Relaxed structures from a DFT study of La on Rh's site at the coherent twin boundary on (111) in Rh (Fm-3m)

They can include metastable forms and reference structures, such as a clean host or a free molecule. Learned potentials proposed many of the starting structures, and made any amorphous part.

A guest at one site (LaRh191), relaxed in r2SCAN:
192
Lattice="8.0634 -4.6554 0 0 9.3109 0 0 0 35.1183" pbc="T T T"
Rh 5.376 -3.104 2.168
Rh 1.344 -0.775 2.16
Rh 4.032 -0.775 2.16
Rh 6.718 -0.775 2.168
Rh 0 1.551 2.16
Rh 2.688 1.552 2.165
Rh 5.375 1.551 2.16
Rh 1.345 3.88 2.16
Rh 4.031 3.88 2.16
Rh 6.721 3.881 2.168
Rh 0 6.207 2.168
Rh 2.688 6.205 2.168
Rh 8.037 -1.536 4.325
Rh 5.402 3.119 4.325
Rh 2.688 7.728 4.325
Rh 6.726 -3.873 4.364
Rh 5.367 -1.55 4.364
Rh 1.342 0.775 4.351
Rh 4.033 0.775 4.351
Rh 6.713 0.783 4.364
Rh 2.688 3.105 4.351
Rh 1.341 5.423 4.364
Rh 4.035 5.423 4.364
Rh 0.009 7.761 4.364
Rh 6.709 -2.32 6.549
Rh 2.688 -0.051 6.488
Rh 8.052 0.006 6.549
Rh 6.73 2.335 6.549
Rh 1.3 2.353 6.488
Rh 4.076 2.353 6.488
Rh 5.387 4.661 6.549
Rh 1.345 6.97 6.549
Rh 4.031 6.97 6.549
Rh 0.012 0.007 6.566
Rh 5.364 0.007 6.566
Rh 2.688 4.642 6.566
Rh 5.376 -3.104 8.777
Rh 7.979 -3.1 8.777
Rh 4.071 -0.85 8.777
Rh 6.719 -0.776 8.777
La 2.688 1.552 8.777
Rh 5.46 1.555 8.777
Rh 6.72 3.88 8.777
Rh 1.299 3.95 8.777
Rh 4.077 3.95 8.777
Rh 0 6.207 8.777
Rh 2.688 6.207 8.777
Rh 1.305 8.46 8.777
Rh 6.709 -2.32 11.005
Rh 0.012 0.007 10.988
Rh 5.364 0.007 10.988
Rh 8.052 0.006 11.005
Rh 6.73 2.335 11.005
Rh 2.688 4.642 10.988
Rh 5.387 4.661 11.005
Rh 1.345 6.97 11.005
Rh 4.031 6.97 11.005
Rh 2.688 -0.051 11.067
Rh 1.3 2.353 11.067
Rh 4.076 2.353 11.067
Rh 6.726 -3.873 13.19
Rh 5.367 -1.55 13.19
Rh 8.037 -1.536 13.23
Rh 1.342 0.775 13.203
Rh 4.033 0.775 13.203
Rh 6.713 0.783 13.19
Rh 2.688 3.105 13.203
Rh 5.402 3.119 13.23
Rh 1.341 5.423 13.19
Rh 4.035 5.423 13.19
Rh 2.688 7.728 13.23
Rh 0.009 7.761 13.19
Rh 5.376 -3.104 15.387
Rh 1.344 -0.775 15.395
Rh 4.032 -0.775 15.395
Rh 6.718 -0.775 15.387
Rh 0 1.551 15.395
Rh 2.688 1.552 15.39
Rh 5.375 1.551 15.395
Rh 1.345 3.88 15.395
Rh 4.031 3.88 15.395
Rh 6.721 3.881 15.387
Rh 0 6.207 15.387
Rh 2.688 6.205 15.387
Rh 6.718 -2.327 17.582
Rh 0 0 17.578
Rh 2.688 0 17.581
Rh 5.376 0 17.578
Rh 8.062 0.001 17.582
Rh 1.344 2.328 17.581
Rh 4.032 2.328 17.581
Rh 6.721 2.329 17.582
Rh 2.688 4.656 17.578
Rh 5.377 4.656 17.582
Rh 1.344 6.981 17.582
Rh 4.032 6.981 17.582
Rh 6.72 -3.879 19.77
Rh 2.688 -1.552 19.771
Rh 5.375 -1.552 19.77
Rh 1.345 0.777 19.772
Rh 4.03 0.777 19.772
Rh 6.719 0.776 19.77
Rh 0 3.104 19.771
Rh 2.688 3.102 19.772
Rh 5.376 3.104 19.771
Rh 1.344 5.431 19.77
Rh 4.032 5.431 19.77
Rh 0.001 7.759 19.77
Rh 5.376 -3.104 21.962
Rh 1.344 -0.776 21.961
Rh 4.032 -0.776 21.961
Rh 6.719 -0.775 21.96
Rh 0 1.552 21.961
Rh 2.688 1.552 21.962
Rh 5.376 1.552 21.961
Rh 1.344 3.88 21.961
Rh 4.032 3.88 21.961
Rh 6.72 3.88 21.96
Rh 0 6.207 21.962
Rh 2.688 6.206 21.96
Rh 4.032 -2.328 24.143
Rh 6.72 -2.327 24.143
Rh 0 0 24.143
Rh 2.688 0.001 24.142
Rh 5.376 0 24.143
Rh 1.345 2.327 24.142
Rh 4.031 2.327 24.142
Rh 6.72 2.328 24.143
Rh 0 4.655 24.143
Rh 2.688 4.656 24.143
Rh 5.376 4.655 24.143
Rh 1.344 6.983 24.143
Rh 6.719 -3.879 26.336
Rh 2.688 -1.552 26.336
Rh 5.375 -1.552 26.336
Rh 1.344 0.776 26.336
Rh 4.032 0.776 26.336
Rh 6.72 0.776 26.336
Rh 0 3.104 26.336
Rh 2.688 3.104 26.336
Rh 5.376 3.104 26.336
Rh 1.343 5.431 26.336
Rh 4.032 5.431 26.336
Rh 0 7.759 26.336
Rh 4.032 -2.328 28.53
Rh 6.72 -2.327 28.53
Rh 0 0 28.53
Rh 2.688 0.001 28.531
Rh 5.376 0 28.53
Rh 1.345 2.327 28.531
Rh 4.031 2.327 28.531
Rh 6.72 2.328 28.53
Rh 0 4.655 28.53
Rh 2.688 4.656 28.53
Rh 5.376 4.655 28.53
Rh 1.344 6.983 28.53
Rh 5.376 -3.104 30.711
Rh 1.344 -0.776 30.712
Rh 4.032 -0.776 30.712
Rh 6.719 -0.775 30.713
Rh 0 1.552 30.712
Rh 2.688 1.552 30.711
Rh 5.376 1.552 30.712
Rh 1.344 3.88 30.712
Rh 4.032 3.88 30.712
Rh 6.72 3.88 30.713
Rh 0 6.207 30.711
Rh 2.688 6.206 30.713
Rh 6.72 -3.879 32.903
Rh 2.688 -1.552 32.902
Rh 5.375 -1.552 32.903
Rh 1.345 0.777 32.901
Rh 4.03 0.777 32.901
Rh 6.719 0.776 32.903
Rh 0 3.104 32.902
Rh 2.688 3.102 32.901
Rh 5.376 3.104 32.902
Rh 1.344 5.431 32.903
Rh 4.032 5.431 32.903
Rh 0.001 7.759 32.903
Rh 6.718 -2.327 35.091
Rh 0 0 35.095
Rh 2.688 0 35.092
Rh 5.376 0 35.095
Rh 8.062 0.001 35.091
Rh 1.344 2.328 35.092
Rh 4.032 2.328 35.092
Rh 6.721 2.329 35.091
Rh 2.688 4.656 35.095
Rh 5.377 4.656 35.091
Rh 1.344 6.981 35.091
Rh 4.032 6.981 35.091

A guest at one site (LaRh191), relaxed in r2SCAN:
192
Lattice="8.0634 -4.6554 0 0 9.3109 0 0 0 35.1183" pbc="T T T"
Rh 5.352 -3.09 2.132
Rh 2.711 1.565 2.132
Rh 0 6.18 2.132
Rh 1.346 -0.777 2.154
Rh 4.027 -0.771 2.17
Rh 6.717 -0.783 2.17
Rh 0 1.554 2.154
Rh 5.383 1.553 2.17
Rh 1.346 3.873 2.17
Rh 4.037 3.885 2.17
Rh 6.718 3.879 2.154
Rh 2.681 6.209 2.17
Rh 6.677 -3.855 4.294
Rh 1.386 0.8 4.294
Rh 0 7.71 4.294
Rh 2.676 -1.545 4.381
Rh 5.363 -1.546 4.363
Rh 4.042 0.784 4.363
Rh 6.721 0.763 4.363
Rh 0 3.09 4.381
Rh 2.7 3.109 4.363
Rh 5.388 3.111 4.381
Rh 1.342 5.418 4.363
Rh 4.021 5.439 4.363
Rh 4.031 -2.327 6.574
Rh 6.681 -2.264 6.574
La 0 0 6.62
Rh 2.762 0.001 6.574
Rh 5.376 0 6.572
Rh 4.032 2.328 6.574
Rh 6.683 2.263 6.574
Rh 1.382 2.392 6.574
Rh 0 4.655 6.574
Rh 2.688 4.655 6.572
Rh 5.301 4.656 6.574
Rh 1.38 6.918 6.574
Rh 5.388 -3.111 8.788
Rh 4.045 -0.777 8.799
Rh 6.714 -0.764 8.799
Rh 2.675 1.544 8.788
Rh 5.368 1.541 8.799
Rh 1.35 3.891 8.799
Rh 4.019 3.879 8.799
Rh 0 6.222 8.788
Rh 2.695 6.196 8.799
Rh 1.41 -0.814 8.881
Rh 0 1.628 8.881
Rh 6.654 3.842 8.881
Rh 4.029 -2.326 11.003
Rh 6.706 -2.324 11.022
Rh 0 0 11.009
Rh 2.698 0.01 11.022
Rh 5.376 0 11.007
Rh 1.358 2.331 11.022
Rh 4.035 2.329 11.003
Rh 6.723 2.314 11.022
Rh 0 4.652 11.003
Rh 2.688 4.655 11.007
Rh 5.366 4.666 11.022
Rh 1.34 6.969 11.022
Rh 6.719 -3.879 13.193
Rh 2.69 -1.553 13.196
Rh 5.373 -1.55 13.193
Rh 1.344 0.776 13.193
Rh 4.035 0.777 13.193
Rh 6.719 0.773 13.193
Rh 0 3.106 13.196
Rh 2.691 3.105 13.193
Rh 5.374 3.102 13.196
Rh 1.344 5.428 13.193
Rh 4.029 5.433 13.193
Rh 0 7.759 13.193
Rh 5.375 -3.103 15.385
Rh 1.344 -0.776 15.383
Rh 4.031 -0.775 15.385
Rh 6.719 -0.777 15.385
Rh 0 1.552 15.383
Rh 2.689 1.552 15.385
Rh 5.376 1.552 15.385
Rh 1.344 3.879 15.385
Rh 4.032 3.88 15.385
Rh 6.72 3.88 15.383
Rh 0 6.206 15.385
Rh 2.687 6.207 15.385
Rh 4.031 -2.327 17.574
Rh 6.719 -2.328 17.575
Rh 0 0 17.573
Rh 2.687 0 17.575
Rh 5.376 0 17.573
Rh 1.344 2.327 17.575
Rh 4.032 2.328 17.574
Rh 6.72 2.328 17.575
Rh 0 4.655 17.574
Rh 2.688 4.655 17.573
Rh 5.376 4.656 17.575
Rh 1.343 6.983 17.575
Rh 6.72 -3.88 19.764
Rh 2.688 -1.552 19.764
Rh 5.376 -1.552 19.764
Rh 1.344 0.776 19.764
Rh 4.032 0.776 19.764
Rh 6.72 0.776 19.764
Rh 0 3.103 19.764
Rh 2.688 3.104 19.764
Rh 5.376 3.104 19.764
Rh 1.344 5.431 19.764
Rh 4.032 5.431 19.764
Rh 0 7.759 19.764
Rh 5.376 -3.104 21.955
Rh 1.344 -0.776 21.955
Rh 4.032 -0.776 21.955
Rh 6.72 -0.776 21.955
Rh 0 1.551 21.955
Rh 2.688 1.552 21.955
Rh 5.375 1.552 21.955
Rh 1.344 3.88 21.955
Rh 4.032 3.879 21.955
Rh 6.72 3.88 21.955
Rh 0 6.207 21.955
Rh 2.688 6.207 21.955
Rh 4.032 -2.328 24.137
Rh 6.72 -2.328 24.136
Rh 0 0 24.136
Rh 2.688 0 24.136
Rh 5.376 0 24.137
Rh 1.344 2.328 24.136
Rh 4.032 2.328 24.137
Rh 6.719 2.328 24.136
Rh 0 4.655 24.137
Rh 2.688 4.655 24.137
Rh 5.376 4.655 24.136
Rh 1.344 6.983 24.136
Rh 6.72 -3.88 26.331
Rh 2.688 -1.552 26.33
Rh 5.375 -1.552 26.331
Rh 1.343 0.775 26.331
Rh 4.032 0.776 26.331
Rh 6.72 0.776 26.331
Rh 0 3.104 26.33
Rh 2.688 3.103 26.331
Rh 5.375 3.103 26.33
Rh 1.344 5.431 26.331
Rh 4.032 5.432 26.331
Rh 0 7.76 26.331
Rh 4.031 -2.327 28.526
Rh 6.719 -2.327 28.524
Rh 0 0 28.524
Rh 2.688 0 28.524
Rh 5.376 0 28.524
Rh 1.344 2.328 28.524
Rh 4.033 2.328 28.526
Rh 6.719 2.327 28.524
Rh 0 4.655 28.526
Rh 2.688 4.655 28.524
Rh 5.375 4.655 28.524
Rh 1.344 6.983 28.524
Rh 5.375 -3.104 30.707
Rh 1.343 -0.775 30.705
Rh 4.031 -0.776 30.708
Rh 6.719 -0.777 30.708
Rh 0 1.55 30.705
Rh 2.688 1.552 30.707
Rh 5.376 1.552 30.708
Rh 1.344 3.879 30.708
Rh 4.032 3.88 30.708
Rh 6.721 3.88 30.705
Rh 0 6.207 30.707
Rh 2.687 6.208 30.708
Rh 6.719 -3.879 32.896
Rh 2.688 -1.552 32.9
Rh 5.374 -1.551 32.897
Rh 1.344 0.776 32.896
Rh 4.033 0.777 32.897
Rh 6.72 0.774 32.897
Rh 0 3.104 32.9
Rh 2.69 3.105 32.897
Rh 5.375 3.103 32.9
Rh 1.344 5.429 32.897
Rh 4.03 5.432 32.897
Rh 0 7.759 32.896
Rh 4.03 -2.327 35.092
Rh 6.72 -2.327 35.084
Rh 0 0 35.087
Rh 2.688 -0.001 35.084
Rh 5.376 0 35.092
Rh 1.344 2.328 35.084
Rh 4.033 2.329 35.092
Rh 6.719 2.328 35.084
Rh 0 4.654 35.092
Rh 2.688 4.655 35.092
Rh 5.375 4.655 35.084
Rh 1.345 6.983 35.084

A guest at one site (LaRh191), relaxed in r2SCAN:
192
Lattice="8.0634 -4.6554 0 0 9.3109 0 0 0 35.1183" pbc="T T T"
Rh 8.016 -3.076 2.091
Rh 2.735 1.579 2.091
Rh 1.344 8.481 2.091
Rh 5.365 -3.097 2.171
Rh 4.021 -0.77 2.185
Rh 6.708 -0.77 2.171
Rh 5.386 1.559 2.171
Rh 1.344 3.867 2.185
Rh 4.043 3.885 2.171
Rh 6.731 3.886 2.185
Rh 0 6.194 2.171
Rh 2.687 6.194 2.171
Rh 5.376 -1.552 4.39
Rh 8.025 -1.486 4.391
La 1.344 0.776 4.377
Rh 4.108 0.776 4.391
Rh 6.72 0.776 4.389
Rh 8.026 3.038 4.391
Rh 5.376 3.104 4.39
Rh 2.726 3.169 4.391
Rh 1.344 5.431 4.39
Rh 4.032 5.431 4.389
Rh 6.643 5.432 4.391
Rh 2.726 7.693 4.391
Rh 4.043 -2.333 6.599
Rh 6.73 -2.334 6.586
Rh 5.386 -0.007 6.599
Rh 4.021 2.321 6.586
Rh 6.708 2.322 6.599
Rh 5.365 4.648 6.599
Rh 0.001 4.668 6.599
Rh 2.687 4.668 6.599
Rh 1.344 6.996 6.586
Rh 2.728 -0.023 6.677
Rh 1.344 2.375 6.677
Rh 8.023 4.632 6.677
Rh 8.059 -3.101 8.819
Rh 4.054 -0.789 8.842
Rh 6.727 -0.775 8.799
Rh 5.372 1.545 8.799
Rh 2.692 1.554 8.819
Rh 8.059 1.558 8.799
Rh 1.344 3.905 8.842
Rh 4.024 3.88 8.799
Rh 6.698 3.867 8.842
Rh 2.692 6.213 8.799
Rh 5.379 6.201 8.799
Rh 1.344 8.53 8.819
Rh 4.035 -2.33 11.007
Rh 6.718 -2.327 11.004
Rh 2.689 -0.001 11.007
Rh 5.38 -0.001 11.007
Rh 1.344 2.329 11.007
Rh 4.033 2.328 11.004
Rh 6.716 2.325 11.007
Rh -0.001 4.66 11.007
Rh 2.689 4.66 11.007
Rh 5.372 4.654 11.007
Rh 8.062 4.655 11.007
Rh 1.344 6.982 11.004
Rh 6.719 -3.879 13.189
Rh 5.376 -1.552 13.189
Rh 8.063 -1.551 13.189
Rh 1.344 0.776 13.186
Rh 4.033 0.776 13.189
Rh 6.72 0.776 13.187
Rh 2.689 3.104 13.189
Rh 5.376 3.104 13.189
Rh 1.344 5.431 13.189
Rh 4.032 5.431 13.187
Rh 0 7.758 13.189
Rh 2.688 7.758 13.189
Rh 5.376 -3.103 15.38
Rh 1.344 -0.776 15.378
Rh 4.032 -0.776 15.379
Rh 6.719 -0.777 15.38
Rh 0 1.552 15.378
Rh 2.688 1.552 15.378
Rh 5.375 1.552 15.38
Rh 1.344 3.88 15.379
Rh 4.032 3.879 15.38
Rh 6.719 3.879 15.379
Rh 0.001 6.208 15.38
Rh 2.687 6.208 15.38
Rh 4.032 -2.328 17.569
Rh 6.72 -2.328 17.569
Rh 0 0 17.568
Rh 2.688 0 17.568
Rh 5.376 0 17.569
Rh 1.344 2.328 17.568
Rh 4.032 2.328 17.569
Rh 6.719 2.328 17.569
Rh 0 4.656 17.569
Rh 2.688 4.656 17.569
Rh 5.376 4.655 17.569
Rh 1.344 6.983 17.569
Rh 6.72 -3.879 19.758
Rh 2.688 -1.552 19.758
Rh 5.376 -1.552 19.759
Rh 1.344 0.776 19.758
Rh 4.032 0.776 19.758
Rh 6.72 0.776 19.758
Rh 0 3.103 19.758
Rh 2.688 3.103 19.758
Rh 5.376 3.104 19.759
Rh 1.344 5.431 19.759
Rh 4.032 5.431 19.758
Rh 0 7.759 19.758
Rh 5.376 -3.104 21.949
Rh 1.344 -0.776 21.949
Rh 4.032 -0.776 21.949
Rh 6.719 -0.776 21.949
Rh 0 1.552 21.949
Rh 2.688 1.552 21.949
Rh 5.376 1.552 21.949
Rh 1.344 3.88 21.949
Rh 4.032 3.879 21.949
Rh 6.719 3.879 21.949
Rh 0 6.207 21.949
Rh 2.688 6.207 21.949
Rh 4.032 -2.328 24.131
Rh 6.719 -2.327 24.13
Rh 0 0 24.131
Rh 2.687 0 24.131
Rh 5.376 0 24.131
Rh 1.344 2.327 24.131
Rh 4.032 2.328 24.13
Rh 6.719 2.328 24.131
Rh 0 4.656 24.131
Rh 2.688 4.656 24.131
Rh 5.376 4.655 24.131
Rh 1.344 6.982 24.13
Rh 6.719 -3.879 26.324
Rh 2.688 -1.552 26.324
Rh 5.375 -1.552 26.326
Rh 1.344 0.776 26.324
Rh 4.032 0.776 26.324
Rh 6.72 0.776 26.324
Rh 0 3.104 26.324
Rh 2.688 3.104 26.324
Rh 5.376 3.104 26.326
Rh 1.344 5.431 26.326
Rh 4.032 5.431 26.324
Rh 0 7.759 26.324
Rh 4.031 -2.327 28.52
Rh 6.719 -2.327 28.519
Rh 0.001 0.001 28.517
Rh 2.687 0.001 28.517
Rh 5.375 0 28.52
Rh 1.344 2.326 28.517
Rh 4.032 2.328 28.519
Rh 6.72 2.328 28.52
Rh 0 4.655 28.52
Rh 2.688 4.655 28.52
Rh 5.376 4.656 28.52
Rh 1.344 6.983 28.519
Rh 5.374 -3.102 30.701
Rh 1.344 -0.776 30.699
Rh 4.032 -0.776 30.703
Rh 6.717 -0.775 30.701
Rh 0 1.552 30.699
Rh 2.688 1.552 30.699
Rh 5.378 1.553 30.701
Rh 1.344 3.879 30.703
Rh 4.034 3.881 30.701
Rh 6.72 3.88 30.703
Rh 0 6.205 30.701
Rh 2.688 6.205 30.701
Rh 2.689 -1.552 32.888
Rh 5.374 -1.551 32.897
Rh 1.344 0.776 32.89
Rh 4.033 0.775 32.888
Rh 6.72 0.776 32.897
Rh 0 3.105 32.888
Rh 2.688 3.105 32.888
Rh 5.377 3.105 32.897
Rh 8.063 3.103 32.888
Rh 1.344 5.429 32.897
Rh 4.032 5.431 32.897
Rh 6.719 5.431 32.888
Rh 6.695 -2.313 35.053
Rh 2.69 -0.001 35.074
Rh 5.371 0.005 35.094
Rh 8.061 -0.007 35.094
Rh 1.344 2.33 35.074
Rh 4.057 2.342 35.053
Rh 6.727 2.329 35.094
Rh 2.69 4.649 35.094
Rh 5.38 4.661 35.094
Rh 8.061 4.654 35.074
Rh 1.344 6.954 35.053
Rh 4.025 6.985 35.094

A guest at one site (LaRh191), relaxed in r2SCAN:
192
Lattice="8.0634 -4.6554 0 0 9.3109 0 0 0 35.1183" pbc="T T T"
Rh 5.376 -3.104 2.193
Rh 7.987 -3.104 2.193
Rh 4.071 -0.842 2.193
Rh 6.72 -0.776 2.194
La 2.688 1.552 2.192
Rh 5.452 1.551 2.193
Rh 1.306 3.946 2.193
Rh 4.069 3.946 2.193
Rh 6.719 3.879 2.194
Rh 0 6.207 2.193
Rh 2.688 6.208 2.194
Rh 1.305 8.469 2.193
Rh 5.386 -1.557 4.413
Rh 2.688 -1.538 4.398
Rh 6.73 0.769 4.413
Rh 0.012 3.097 4.398
Rh 5.364 3.097 4.398
Rh 8.053 3.098 4.413
Rh 1.345 5.443 4.413
Rh 4.031 5.443 4.413
Rh 6.709 5.425 4.413
Rh 1.298 0.75 4.49
Rh 4.077 0.75 4.49
Rh 2.688 3.156 4.49
Rh 4.034 -2.32 6.599
Rh 6.725 -2.333 6.599
Rh 2.688 -0.003 6.62
Rh 5.402 -0.015 6.64
Rh 1.342 2.329 6.62
Rh 4.034 2.329 6.62
Rh 6.714 2.322 6.599
Rh 8.037 4.64 6.64
Rh 0.008 4.654 6.599
Rh 2.688 4.686 6.64
Rh 5.368 4.654 6.599
Rh 1.342 6.991 6.599
Rh 5.376 -3.104 8.8
Rh 8.061 -3.104 8.81
Rh 4.033 -0.777 8.81
Rh 6.721 -0.777 8.802
Rh 2.688 1.552 8.807
Rh 5.378 1.551 8.81
Rh 1.343 3.882 8.81
Rh 4.032 3.882 8.81
Rh 6.718 3.879 8.802
Rh 0 6.207 8.8
Rh 2.688 6.209 8.802
Rh 1.342 8.534 8.81
Rh 6.719 -2.327 10.998
Rh 0 0 11.003
Rh 2.688 0 11.001
Rh 5.376 0 11.003
Rh 8.062 0 10.998
Rh 1.344 2.328 11.001
Rh 4.031 2.328 11.001
Rh 6.72 2.329 10.998
Rh 2.688 4.656 11.003
Rh 5.377 4.655 10.998
Rh 1.345 6.982 10.998
Rh 4.031 6.982 10.998
Rh 6.719 -3.88 13.183
Rh 2.688 -1.552 13.181
Rh 5.376 -1.552 13.183
Rh 1.343 0.776 13.183
Rh 4.032 0.776 13.183
Rh 6.72 0.775 13.183
Rh 0 3.104 13.181
Rh 2.688 3.104 13.183
Rh 5.376 3.104 13.181
Rh 1.344 5.432 13.183
Rh 4.032 5.432 13.183
Rh -0.001 7.759 13.183
Rh 5.376 -3.104 15.373
Rh 1.344 -0.776 15.373
Rh 4.031 -0.776 15.373
Rh 6.719 -0.776 15.372
Rh 0 1.552 15.373
Rh 2.688 1.552 15.372
Rh 5.376 1.552 15.373
Rh 1.344 3.879 15.373
Rh 4.032 3.879 15.373
Rh 6.72 3.88 15.372
Rh 0 6.207 15.373
Rh 2.688 6.207 15.372
Rh 4.031 -2.328 17.563
Rh 6.72 -2.327 17.563
Rh 0 0 17.563
Rh 2.688 0 17.563
Rh 5.376 0 17.563
Rh 1.344 2.328 17.563
Rh 4.032 2.328 17.563
Rh 6.719 2.328 17.563
Rh 0 4.655 17.563
Rh 2.688 4.656 17.563
Rh 5.376 4.655 17.563
Rh 1.344 6.983 17.563
Rh 6.72 -3.88 19.752
Rh 2.688 -1.552 19.753
Rh 5.376 -1.552 19.752
Rh 1.344 0.776 19.752
Rh 4.032 0.776 19.752
Rh 6.72 0.776 19.752
Rh 0 3.104 19.753
Rh 2.688 3.104 19.752
Rh 5.376 3.104 19.753
Rh 1.344 5.432 19.752
Rh 4.031 5.432 19.752
Rh 0 7.759 19.752
Rh 5.376 -3.104 21.943
Rh 1.344 -0.776 21.943
Rh 4.031 -0.776 21.943
Rh 6.719 -0.776 21.943
Rh 0 1.552 21.943
Rh 2.688 1.552 21.942
Rh 5.376 1.552 21.943
Rh 1.344 3.879 21.943
Rh 4.032 3.879 21.943
Rh 6.72 3.88 21.943
Rh 0 6.207 21.943
Rh 2.688 6.207 21.943
Rh 4.032 -2.328 24.125
Rh 6.719 -2.327 24.125
Rh 0 0 24.125
Rh 2.688 0 24.124
Rh 5.376 0 24.125
Rh 1.344 2.328 24.124
Rh 4.031 2.328 24.124
Rh 6.72 2.328 24.125
Rh 0 4.655 24.125
Rh 2.688 4.656 24.125
Rh 5.376 4.655 24.125
Rh 1.344 6.983 24.125
Rh 6.72 -3.879 26.32
Rh 2.688 -1.552 26.319
Rh 5.375 -1.552 26.32
Rh 1.345 0.776 26.317
Rh 4.031 0.776 26.317
Rh 6.719 0.777 26.32
Rh 0 3.104 26.319
Rh 2.688 3.103 26.317
Rh 5.376 3.104 26.319
Rh 1.343 5.431 26.32
Rh 4.032 5.431 26.32
Rh 0.001 7.759 26.32
Rh 6.718 -2.327 28.513
Rh -0.001 0 28.515
Rh 2.688 0 28.511
Rh 5.376 0 28.515
Rh 8.062 0.001 28.513
Rh 1.344 2.328 28.511
Rh 4.032 2.328 28.511
Rh 6.721 2.329 28.513
Rh 2.688 4.656 28.515
Rh 5.378 4.656 28.513
Rh 1.344 6.981 28.513
Rh 4.032 6.981 28.513
Rh 5.376 -3.104 30.7
Rh 1.343 -0.776 30.691
Rh 4.032 -0.776 30.691
Rh 6.718 -0.775 30.701
Rh -0.001 1.551 30.691
Rh 2.688 1.552 30.694
Rh 5.376 1.551 30.691
Rh 1.344 3.88 30.691
Rh 4.032 3.88 30.691
Rh 6.721 3.88 30.701
Rh 0 6.207 30.7
Rh 2.688 6.205 30.701
Rh 6.724 -3.874 32.899
Rh 5.369 -1.55 32.899
Rh 8.039 -1.538 32.858
Rh 1.342 0.775 32.879
Rh 4.034 0.775 32.879
Rh 6.715 0.781 32.899
Rh 2.688 3.106 32.879
Rh 5.4 3.118 32.858
Rh 1.342 5.425 32.899
Rh 4.034 5.425 32.899
Rh 2.688 7.731 32.858
Rh 0.007 7.76 32.899
Rh 2.688 -0.053 35.016
Rh 1.298 2.354 35.016
Rh 4.078 2.354 35.016
Rh 6.709 -2.321 35.093
Rh 0.012 0.007 35.108
Rh 5.364 0.007 35.108
Rh 8.052 0.006 35.093
Rh 6.73 2.335 35.093
Rh 2.688 4.642 35.108
Rh 5.387 4.661 35.093
Rh 1.345 6.97 35.093
Rh 4.031 6.97 35.093
